Relaxed structures from a DFT study of interstitial O in amorphous In-Ga oxide (In:Ga = 1:1)

They can include metastable forms and reference structures, such as a clean host or a free molecule. Learned potentials proposed many of the starting structures, and made any amorphous part.

A periodic cell (Ga36In36O109, charge -1, net moment 1 μB), relaxed in r2SCAN:
181
Lattice="13.2056 0 0 0 13.2056 0 0 0 13.2056" pbc="T T T"
O 12.127 3.083 0.115
Ga 1.73 6.474 0.149
O 0.431 0.575 0.32
In 10.447 4.517 0.487
Ga 12.47 8.628 0.504
In 1.039 3.175 0.576
O 4.799 6.064 0.614
O 6.566 8.369 0.576
O 4.934 3.026 0.815
O 9.255 6.35 0.777
Ga 2.257 9.618 1.011
In 6.535 12.692 1.008
Ga 5.894 4.666 1.133
O 2.581 7.758 1.143
O 8.964 2.936 1.206
O 11.657 11.273 1.33
O 1.496 5.136 1.414
In 11.832 1.324 1.515
O 1.681 11.688 1.509
In 4.718 8.039 1.574
O 0.462 9.453 1.604
O 4.552 13.203 1.585
O 2.333 1.977 1.802
O 9.335 9.261 1.795
Ga 7.502 9.407 1.789
O 3.91 9.994 1.777
O 7.72 11.248 1.9
Ga 4.13 1.768 2
Ga 9.95 7.54 1.977
O 11.764 7.81 2.013
In 9.773 11.297 2.348
Ga 0.042 11.517 2.367
O 13.171 2.687 2.477
O 10.644 4.738 2.545
O 10.19 0.301 2.613
O 6.908 0.723 2.757
In 8.657 1.715 2.765
O 6.588 5.113 2.813
In 3.559 11.725 2.881
O 12.903 0.082 2.99
O 6.444 8.728 3.105
Ga 1.19 1.339 3.164
In 2.181 5.902 3.298
Ga 12.901 8.681 3.297
O 4.041 7.197 3.477
In 8.768 5.081 3.633
O 9.214 7.107 3.596
In 12.196 4.066 3.731
O 4.582 2.038 3.794
O 2.35 13.145 3.794
O 13.025 10.479 3.859
O 3.818 4.676 4.02
Ga 5.288 5.794 3.959
O 0.986 7.539 3.988
Ga 5.825 0.736 4.249
O 8.64 3.119 4.296
O 2.728 10.273 4.328
O 10.318 11.198 4.422
In 11.276 0.085 4.511
O 4.916 12.332 4.527
O 11.459 2.261 4.61
O 0.791 4.916 4.641
Ga 6.922 8.438 4.818
O 11.661 8.479 4.796
O 1.466 2.056 4.874
O 11.435 5.438 5.13
In 3.723 8.605 5.106
O 6.19 6.773 5.227
O 7.549 11.702 5.248
Ga 4.206 3.309 5.271
Ga 9.914 7.507 5.31
Ga 2.594 0.676 5.447
Ga 9.86 2.448 5.498
O 8.566 8.899 5.518
Ga 12.056 10.418 5.534
O 9.478 0.646 5.56
In 12.965 6.801 5.578
O 5.586 9.437 5.666
Ga 5.811 11.259 5.738
O 6.676 1.22 5.797
O 5.876 3.903 5.846
O 8.863 5.719 5.761
Ga 9.101 10.674 5.804
Ga 1.801 10.892 5.795
O 12.481 12.314 5.828
O 3.82 1.695 6.339
In 1.017 3.542 6.262
Ga 7.97 0.028 6.448
O 3.003 7.218 6.491
O 0.411 9.978 6.543
O 2.047 12.571 6.613
O 3.05 4.084 6.719
In 7.002 5.638 6.804
O 10.785 7.267 6.926
O 10.71 10.281 6.939
In 10.612 5.081 7.05
O 3.116 10.161 6.994
Ga 6.659 2.686 7.102
O 10.093 3.059 7.153
O 8.653 11.709 7.444
O 0.478 1.924 7.541
Ga 3.483 5.73 7.539
O 0.292 7.495 7.464
O 5.623 11.807 7.505
O 12.878 4.606 7.569
In 13.121 13.148 7.587
In 1.995 8.657 7.917
O 7.793 1.211 8.039
Ga 3.567 2.198 8.147
O 7.52 4.079 8.082
O 5.218 5.818 8.157
O 7.492 7.216 8.173
In 3.559 11.818 8.237
O 11.071 0.028 8.277
In 11.602 8.627 8.294
O 5.332 2.627 8.476
Ga 10.336 11.547 8.484
In 9.767 1.676 8.731
In 7.106 11.207 8.922
O 3.576 0.524 9.045
O 2.44 5.651 9.033
O 10.314 5.674 8.986
In 0.394 6.036 9.002
In 5.63 7.74 9.089
In 13.078 3.071 9.194
Ga 8.937 6.932 9.248
O 3.632 8.246 9.208
O 0.964 12.417 9.24
O 2.363 2.845 9.417
O 11.689 10.526 9.421
O 9.857 8.471 9.482
O 11.002 3.136 9.735
O 1.279 9.618 9.707
In 6.277 1.338 9.817
O 6.383 9.534 9.823
In 6.368 4.635 9.875
O 12.535 7.531 9.889
O 9.044 11.315 9.926
Ga 0.137 10.993 10.096
O 3.998 11.124 10.149
In 1.86 0.923 10.361
O 6.795 12.651 10.432
O 0.494 4.593 10.517
O 13.109 1.538 10.609
Ga 2.425 4.455 10.618
Ga 10.086 4.678 10.552
O 8.404 5.691 10.607
O 9.57 0.911 10.677
O 7.223 2.913 10.685
O 5.957 6.555 10.909
In 3.03 9.396 10.868
O 4.47 4.333 11.069
In 9.743 9.671 11.16
Ga 8.608 12.726 11.394
Ga 11.988 7.136 11.536
O 4.968 1.351 11.556
In 11.298 1.979 11.574
In 4.587 12.492 11.57
O 2.622 6.051 11.812
O 8.15 8.542 11.781
O 11.039 5.658 11.864
In 6.231 9.423 11.931
O 12.985 11.564 11.882
O 9.748 3.473 11.97
Ga 4.439 6.408 11.979
O 2.601 13.065 11.956
O 4.375 8.365 12.132
Ga 4.233 2.885 12.229
O 2.38 3.103 12.165
O 11.323 8.771 12.295
O 9.678 11.419 12.405
In 7.81 6.598 12.459
O 2.095 10.3 12.521
In 7.942 2.633 12.594
O 0.156 7.255 12.81
O 5.798 11.307 12.757
Ga 11.406 11.916 12.795
O 7.779 0.503 12.858
Ga 1.377 12.087 12.877
O 11.111 0.487 12.999
O 7.104 4.636 12.998

A periodic cell (Ga36In36O109, charge -1, net moment 1 μB), relaxed in HSE06:
181
Lattice="13.2056 0 0 0 13.2056 0 0 0 13.2056" pbc="T T T"
O 12.147 3.082 0.119
Ga 1.75 6.483 0.151
O 0.419 0.529 0.326
In 10.463 4.517 0.492
Ga 12.47 8.604 0.494
In 1.05 3.208 0.598
O 4.833 6.106 0.616
O 6.516 8.463 0.592
O 4.927 3.039 0.812
O 9.28 6.364 0.759
Ga 2.25 9.633 1.01
In 6.534 12.722 0.998
Ga 5.889 4.68 1.134
O 2.611 7.786 1.101
O 8.991 2.927 1.205
O 11.639 11.291 1.328
O 1.516 5.158 1.427
In 11.836 1.322 1.506
O 1.664 11.675 1.499
O 4.561 0.021 1.606
In 4.713 8.069 1.603
O 0.454 9.438 1.588
O 2.328 2.003 1.821
O 9.309 9.273 1.825
Ga 7.481 9.449 1.805
O 3.891 10.015 1.795
O 7.729 11.285 1.884
Ga 4.124 1.791 2.018
Ga 9.93 7.554 1.979
O 11.741 7.826 2.004
In 9.771 11.305 2.357
Ga 0.027 11.518 2.358
O 13.157 2.685 2.476
O 10.645 4.729 2.549
O 10.197 0.318 2.62
O 6.914 0.748 2.756
In 8.665 1.72 2.76
O 6.588 5.12 2.814
In 3.56 11.743 2.889
O 12.906 0.084 2.982
O 6.455 8.73 3.122
Ga 1.183 1.349 3.169
In 2.171 5.877 3.329
Ga 12.888 8.672 3.286
O 4.032 7.212 3.485
O 9.228 7.089 3.602
In 12.184 4.054 3.742
In 8.782 5.077 3.654
O 4.581 2.049 3.813
O 13.001 10.467 3.837
O 2.365 13.168 3.793
Ga 5.29 5.817 3.945
O 3.834 4.688 4.005
O 0.957 7.507 3.968
Ga 5.83 0.747 4.248
O 8.659 3.116 4.286
O 2.74 10.287 4.347
O 10.313 11.206 4.411
In 11.277 0.089 4.504
O 4.938 12.333 4.517
O 11.458 2.258 4.622
O 0.773 4.896 4.639
Ga 6.921 8.431 4.833
O 11.66 8.467 4.796
O 1.425 2.045 4.888
O 11.437 5.43 5.142
In 3.729 8.62 5.106
O 6.194 6.764 5.231
O 7.565 11.698 5.249
Ga 4.204 3.335 5.287
Ga 9.914 7.507 5.315
Ga 2.573 0.69 5.454
Ga 9.86 2.442 5.502
O 8.568 8.894 5.516
Ga 12.063 10.414 5.529
O 9.486 0.644 5.562
In 12.954 6.802 5.572
O 5.584 9.443 5.656
Ga 5.83 11.261 5.726
O 6.671 1.199 5.812
O 8.855 5.714 5.774
Ga 9.11 10.67 5.798
Ga 1.81 10.902 5.806
O 12.47 12.314 5.817
O 5.877 3.885 5.876
In 1.024 3.542 6.274
O 3.772 1.729 6.358
Ga 7.983 0.025 6.451
O 3.006 7.254 6.487
O 0.42 9.974 6.518
O 2.042 12.577 6.609
O 3.028 4.153 6.655
In 6.991 5.629 6.817
O 10.784 7.262 6.929
O 10.709 10.273 6.922
In 10.615 5.076 7.047
O 3.11 10.169 7.008
Ga 6.652 2.664 7.124
O 10.075 3.065 7.152
O 8.654 11.701 7.441
Ga 3.481 5.754 7.523
O 0.3 7.485 7.451
O 5.649 11.777 7.504
O 0.449 1.931 7.551
O 12.885 4.6 7.576
In 13.106 13.158 7.565
In 1.988 8.663 7.908
O 7.825 1.22 8.036
O 7.466 4.08 8.112
O 5.207 5.836 8.148
Ga 3.583 2.116 8.19
O 7.478 7.204 8.187
In 3.614 11.781 8.231
O 11.068 0.008 8.265
In 11.587 8.596 8.308
O 5.345 2.527 8.495
Ga 10.34 11.524 8.472
In 9.797 1.662 8.72
In 7.133 11.19 8.925
O 3.516 0.455 9.045
O 2.456 5.645 9.026
O 10.283 5.647 8.972
In 0.424 6.024 8.982
In 5.623 7.736 9.11
In 13.073 3.075 9.204
Ga 8.926 6.912 9.246
O 3.632 8.263 9.191
O 0.884 12.426 9.236
O 2.376 2.806 9.419
O 11.692 10.49 9.387
O 9.864 8.431 9.516
O 11.003 3.128 9.739
O 1.282 9.626 9.697
O 6.397 9.528 9.828
In 6.352 1.338 9.862
In 6.339 4.629 9.886
O 12.545 7.494 9.872
O 9.067 11.275 9.911
Ga 0.114 10.98 10.083
O 4.015 11.119 10.155
In 1.812 0.884 10.332
O 6.851 12.646 10.416
O 0.525 4.588 10.492
O 13.102 1.558 10.625
Ga 2.449 4.439 10.612
Ga 10.093 4.675 10.555
O 8.416 5.694 10.622
O 9.578 0.908 10.66
O 7.208 2.938 10.73
In 3.027 9.406 10.847
O 5.947 6.527 10.907
O 4.461 4.282 11.031
In 9.728 9.648 11.172
Ga 8.624 12.73 11.39
O 4.963 1.331 11.543
Ga 12.003 7.121 11.524
In 11.294 1.98 11.58
In 4.548 12.501 11.568
O 2.652 6.04 11.826
O 8.131 8.546 11.822
O 11.06 5.641 11.858
In 6.227 9.462 11.936
O 12.968 11.552 11.873
O 2.565 13.051 11.93
O 9.763 3.474 11.978
Ga 4.444 6.464 11.997
O 4.389 8.392 12.076
Ga 4.228 2.868 12.222
O 2.383 3.123 12.194
O 11.333 8.752 12.277
O 9.686 11.418 12.376
In 7.832 6.588 12.452
O 2.099 10.291 12.51
In 7.962 2.652 12.614
O 5.785 11.351 12.742
O 7.772 0.524 12.844
O 0.162 7.235 12.81
Ga 11.401 11.935 12.795
Ga 1.368 12.052 12.859
O 11.088 0.5 13.002
O 7.123 4.65 13.026

A periodic cell (Ga36In36O109, charge -2), relaxed in r2SCAN:
181
Lattice="13.2056 0 0 0 13.2056 0 0 0 13.2056" pbc="T T T"
O 12.202 3.047 0.088
Ga 1.74 6.559 0.152
In 10.468 4.513 0.482
Ga 12.442 8.698 0.474
O 13.187 13.006 0.521
In 1.069 3.315 0.632
O 4.776 6.06 0.622
O 6.58 8.339 0.551
O 4.95 3.03 0.807
O 9.28 6.343 0.762
In 6.544 12.695 1.005
Ga 5.901 4.678 1.126
Ga 2.311 9.666 1.066
O 2.615 7.796 1.168
O 8.802 3.101 1.273
O 11.59 11.13 1.342
O 1.493 5.23 1.44
In 11.909 1.27 1.462
O 4.565 0.019 1.561
In 4.743 8.024 1.586
O 0.479 9.45 1.552
O 1.821 11.569 1.581
O 2.332 2.014 1.786
O 9.314 9.231 1.806
Ga 7.496 9.382 1.779
O 4.016 9.982 1.799
O 7.71 11.225 1.877
Ga 4.128 1.779 1.999
Ga 9.976 7.534 1.963
O 11.779 7.824 1.987
Ga 0.043 11.633 2.249
In 9.766 11.275 2.336
O 13.182 2.7 2.469
O 10.681 4.711 2.529
O 10.226 0.306 2.626
In 8.693 1.704 2.709
O 6.947 0.698 2.763
O 6.58 5.12 2.813
In 3.591 11.727 2.882
O 12.934 0.127 3.089
O 6.458 8.668 3.093
Ga 1.212 1.37 3.176
Ga 12.921 8.749 3.241
In 2.191 5.947 3.33
O 4.048 7.196 3.498
In 8.769 5.043 3.58
O 9.234 7.062 3.571
In 12.211 4.06 3.749
O 2.424 0.007 3.772
O 4.622 2.061 3.781
O 13.024 10.546 3.791
Ga 5.29 5.793 3.974
O 0.99 7.587 3.972
O 3.818 4.681 4.051
Ga 5.849 0.744 4.239
O 8.664 3.092 4.268
O 2.75 10.279 4.323
O 10.308 11.204 4.41
In 11.288 0.092 4.517
O 4.936 12.343 4.529
O 11.5 2.282 4.679
O 0.801 4.941 4.653
O 11.658 8.499 4.75
Ga 6.92 8.424 4.816
O 1.494 2.088 4.886
O 11.444 5.455 5.122
In 3.729 8.617 5.113
O 6.186 6.766 5.249
O 7.554 11.698 5.237
Ga 4.216 3.304 5.283
Ga 9.914 7.492 5.275
Ga 2.611 0.686 5.449
Ga 9.864 2.451 5.497
In 12.956 6.851 5.539
O 8.569 8.885 5.487
Ga 12.051 10.42 5.474
O 9.5 0.649 5.587
O 8.861 5.693 5.741
O 5.596 9.443 5.654
Ga 5.821 11.267 5.745
O 6.683 1.216 5.799
Ga 9.104 10.665 5.787
Ga 1.789 10.892 5.766
O 12.468 12.3 5.843
O 5.885 3.888 5.874
O 3.836 1.696 6.347
In 1.014 3.553 6.278
Ga 7.979 0.027 6.442
O 3.003 7.207 6.478
O 0.409 9.943 6.48
O 2.042 12.568 6.585
O 3.055 4.072 6.752
In 7.02 5.621 6.813
O 10.779 7.269 6.897
O 10.696 10.273 6.894
In 10.617 5.087 7.04
O 3.105 10.161 6.982
Ga 6.657 2.665 7.136
O 10.058 3.079 7.154
O 0.286 7.479 7.447
O 8.65 11.71 7.431
Ga 3.487 5.733 7.549
O 5.625 11.795 7.517
O 0.509 1.917 7.569
O 12.865 4.58 7.586
In 13.121 13.146 7.579
In 1.99 8.645 7.893
O 7.785 1.208 8.041
O 7.509 4.073 8.117
Ga 3.556 2.209 8.159
O 5.222 5.819 8.156
O 7.506 7.207 8.179
In 3.558 11.803 8.237
O 11.076 0.031 8.269
In 11.585 8.617 8.271
Ga 10.342 11.541 8.448
O 5.329 2.594 8.506
In 9.769 1.676 8.709
In 7.133 11.229 8.944
O 3.529 0.516 9.017
O 2.435 5.659 9.038
O 10.314 5.672 8.981
In 0.384 6.03 8.992
In 5.644 7.745 9.084
In 13.082 3.058 9.224
O 3.647 8.256 9.175
O 0.966 12.379 9.211
Ga 8.948 6.942 9.266
O 11.711 10.506 9.316
O 2.364 2.84 9.458
O 9.861 8.482 9.492
O 11.003 3.134 9.746
O 1.29 9.578 9.681
O 6.35 9.56 9.81
In 6.273 1.307 9.862
In 6.366 4.639 9.895
O 12.519 7.518 9.876
O 9.08 11.315 9.901
Ga 0.129 10.945 10.055
O 3.945 11.16 10.182
In 1.834 0.874 10.329
O 0.492 4.6 10.52
O 6.844 12.647 10.469
O 9.543 0.94 10.638
O 13.09 1.501 10.623
Ga 2.416 4.47 10.636
Ga 10.1 4.674 10.559
O 8.432 5.706 10.631
O 7.168 2.912 10.729
O 5.963 6.557 10.895
In 3.033 9.377 10.853
O 4.459 4.347 11.077
In 9.783 9.719 11.173
Ga 8.672 12.75 11.439
O 4.889 1.332 11.546
Ga 12 7.121 11.536
In 11.268 1.95 11.581
In 4.466 12.487 11.671
O 2.621 6.084 11.819
O 8.154 8.592 11.76
O 12.948 11.387 11.808
O 11.095 5.611 11.863
In 6.231 9.449 11.922
O 9.744 3.468 11.995
Ga 4.449 6.406 11.979
O 2.484 13.108 12.028
O 4.393 8.362 12.106
Ga 4.219 2.894 12.233
O 2.374 3.166 12.208
O 11.262 8.699 12.293
O 9.783 11.476 12.377
In 7.821 6.647 12.465
O 2.167 10.292 12.533
In 7.92 2.673 12.622
O 0.168 7.309 12.792
O 5.765 11.317 12.766
O 7.764 0.542 12.872
Ga 1.32 11.986 12.886
Ga 11.543 12.09 12.889
O 7.069 4.696 12.957
O 10.786 0.592 13.063

A periodic cell (Ga36In36O109, charge -2), relaxed in HSE06:
181
Lattice="13.2056 0 0 0 13.2056 0 0 0 13.2056" pbc="T T T"
O 12.21 3.046 0.094
Ga 1.758 6.551 0.148
In 10.477 4.519 0.486
Ga 12.448 8.652 0.462
O 13.17 12.988 0.532
In 1.074 3.319 0.637
O 4.8 6.097 0.623
O 6.541 8.411 0.557
O 9.302 6.362 0.744
O 4.942 3.041 0.807
In 6.545 12.726 1.002
Ga 5.892 4.692 1.127
O 2.637 7.822 1.112
Ga 2.301 9.68 1.058
O 8.833 3.088 1.276
O 11.561 11.15 1.346
O 1.52 5.231 1.442
In 11.908 1.264 1.454
O 0.469 9.435 1.53
O 4.568 0.038 1.576
In 4.734 8.053 1.602
O 1.8 11.564 1.587
O 2.328 2.032 1.803
O 9.287 9.238 1.834
Ga 7.475 9.415 1.789
O 3.991 9.999 1.82
O 7.714 11.253 1.861
Ga 4.124 1.796 2.018
Ga 9.958 7.545 1.97
O 11.759 7.832 1.98
Ga 0.019 11.637 2.244
In 9.757 11.278 2.347
O 13.169 2.695 2.462
O 10.683 4.714 2.53
O 10.226 0.327 2.623
In 8.694 1.711 2.717
O 6.945 0.722 2.767
O 6.583 5.13 2.809
In 3.575 11.743 2.89
O 12.929 0.128 3.087
O 6.461 8.667 3.101
Ga 1.201 1.377 3.179
Ga 12.91 8.74 3.229
In 2.181 5.916 3.351
O 4.033 7.209 3.495
In 8.783 5.045 3.608
O 9.247 7.05 3.582
O 2.434 0.033 3.774
O 4.615 2.068 3.803
In 12.2 4.046 3.751
O 12.996 10.533 3.768
O 0.961 7.553 3.95
O 3.84 4.691 4.023
Ga 5.293 5.819 3.952
Ga 5.846 0.749 4.244
O 8.676 3.099 4.265
O 2.755 10.297 4.348
O 10.296 11.213 4.397
In 11.282 0.094 4.506
O 4.946 12.341 4.523
O 0.783 4.922 4.641
O 11.489 2.278 4.674
O 11.656 8.489 4.748
Ga 6.913 8.42 4.825
O 1.451 2.084 4.894
O 11.449 5.435 5.134
In 3.729 8.632 5.095
O 6.191 6.757 5.246
O 7.56 11.693 5.235
Ga 4.217 3.336 5.3
Ga 9.908 7.498 5.287
Ga 2.584 0.707 5.457
Ga 9.864 2.448 5.499
In 12.939 6.852 5.532
O 8.563 8.883 5.489
Ga 12.061 10.416 5.47
O 9.495 0.652 5.566
O 5.586 9.449 5.637
Ga 5.832 11.269 5.738
O 6.669 1.192 5.818
O 8.853 5.696 5.76
Ga 9.108 10.666 5.776
Ga 1.803 10.914 5.79
O 12.448 12.3 5.833
O 5.889 3.867 5.911
In 1.025 3.56 6.285
Ga 7.99 0.026 6.44
O 3.783 1.737 6.37
O 3.014 7.259 6.476
O 0.424 9.945 6.458
O 2.022 12.589 6.582
O 3.033 4.161 6.666
In 7.006 5.615 6.827
O 10.797 7.26 6.893
O 10.694 10.26 6.872
In 10.62 5.081 7.037
O 3.103 10.191 7.011
Ga 6.655 2.641 7.165
O 10.049 3.079 7.152
O 0.306 7.471 7.429
O 8.658 11.713 7.416
Ga 3.491 5.764 7.523
O 5.66 11.763 7.525
O 0.471 1.931 7.57
O 12.876 4.583 7.588
In 13.114 13.157 7.553
In 1.988 8.661 7.885
O 7.824 1.22 8.033
O 5.214 5.845 8.142
O 11.078 0.013 8.249
Ga 3.581 2.111 8.207
O 7.454 4.078 8.152
O 7.492 7.203 8.193
In 11.581 8.582 8.285
In 3.633 11.762 8.26
Ga 10.363 11.514 8.422
O 5.349 2.479 8.531
In 9.801 1.657 8.699
In 7.186 11.206 8.944
O 3.476 0.443 9.033
O 10.271 5.643 8.964
O 2.464 5.652 9.027
In 0.431 6.021 8.968
In 5.636 7.745 9.101
In 13.068 3.069 9.223
O 3.648 8.282 9.165
O 0.891 12.399 9.213
Ga 8.932 6.922 9.268
O 11.736 10.47 9.267
O 2.384 2.801 9.448
O 9.886 8.427 9.531
O 10.998 3.132 9.748
O 1.298 9.593 9.677
O 6.365 9.559 9.812
In 6.337 1.292 9.924
In 6.347 4.633 9.916
O 12.542 7.477 9.856
O 9.13 11.246 9.861
Ga 0.115 10.94 10.046
O 3.97 11.159 10.215
In 1.782 0.849 10.309
O 0.532 4.592 10.488
O 6.956 12.64 10.45
O 9.569 0.936 10.627
O 13.081 1.536 10.632
Ga 2.449 4.449 10.622
Ga 10.099 4.673 10.56
O 8.436 5.712 10.651
O 7.148 2.925 10.779
In 3.028 9.389 10.842
O 5.947 6.535 10.893
O 4.455 4.289 11.042
In 9.771 9.695 11.179
Ga 12.011 7.105 11.515
Ga 8.691 12.77 11.452
O 4.892 1.293 11.556
In 11.267 1.96 11.585
In 4.39 12.484 11.724
O 2.652 6.068 11.825
O 8.136 8.599 11.79
O 12.933 11.388 11.8
O 11.108 5.599 11.854
In 6.227 9.49 11.922
O 9.754 3.473 12.003
Ga 4.452 6.462 11.996
O 2.431 13.118 12.021
O 4.405 8.391 12.06
Ga 4.219 2.869 12.227
O 2.382 3.169 12.223
O 11.289 8.691 12.267
O 9.78 11.475 12.347
In 7.835 6.649 12.466
O 2.182 10.318 12.528
In 7.937 2.696 12.648
O 0.171 7.269 12.787
O 5.757 11.359 12.758
O 7.765 0.568 12.874
Ga 1.291 11.98 12.886
Ga 11.529 12.083 12.887
O 7.084 4.715 12.985
O 10.799 0.591 13.052
